Relaxed crystal structures

Sr3Ni6Si2P4 (Immm), relaxed in r2SCAN:
{"group": "Immm", "cell": {"a": 3.926, "b": 10.71, "c": 11.838}, "sites": [["Sr", "2a", 0, 0, 0], ["Sr", "4i", 0, 0, 0.3085], ["Ni", "4h", 0, 0.2293, 0.5], ["Ni", "8l", 0, 0.2614, 0.1562], ["Si", "4g", 0, 0.385, 0], ["P", "8l", 0, 0.3344, 0.3363]]}

SrAg6Si2 (P4/mmm), relaxed in r2SCAN:
{"group": "P4/mmm", "cell": {"a": 4.431, "c": 8.7}, "sites": [["Sr", "1a", 0, 0, 0], ["Ag", "1b", 0, 0, 0.5], ["Ag", "1d", 0.5, 0.5, 0.5], ["Ag", "4i", 0, 0.5, 0.2897], ["Si", "2h", 0.5, 0.5, 0.1363]]}

Sr3Rh4Si4 (I-43m), relaxed in r2SCAN:
{"group": "I-43m", "cell": {"a": 7.563}, "sites": [["Sr", "6b", 0, 0.5, 0.5], ["Rh", "8c", 0.1372, 0.1372, 0.1372], ["Si", "8c", 0.3176, 0.3176, 0.3176]]}

SrCu4Si (P-6m2), relaxed in r2SCAN:
{"group": "P-6m2", "cell": {"a": 5.362, "c": 3.832}, "sites": [["Sr", "1a", 0, 0, 0], ["Si", "1c", "1/3", "2/3", 0], ["Cu", "1e", "2/3", "1/3", 0], ["Cu", "3k", 0.4985, 0.5015, 0.5]]}
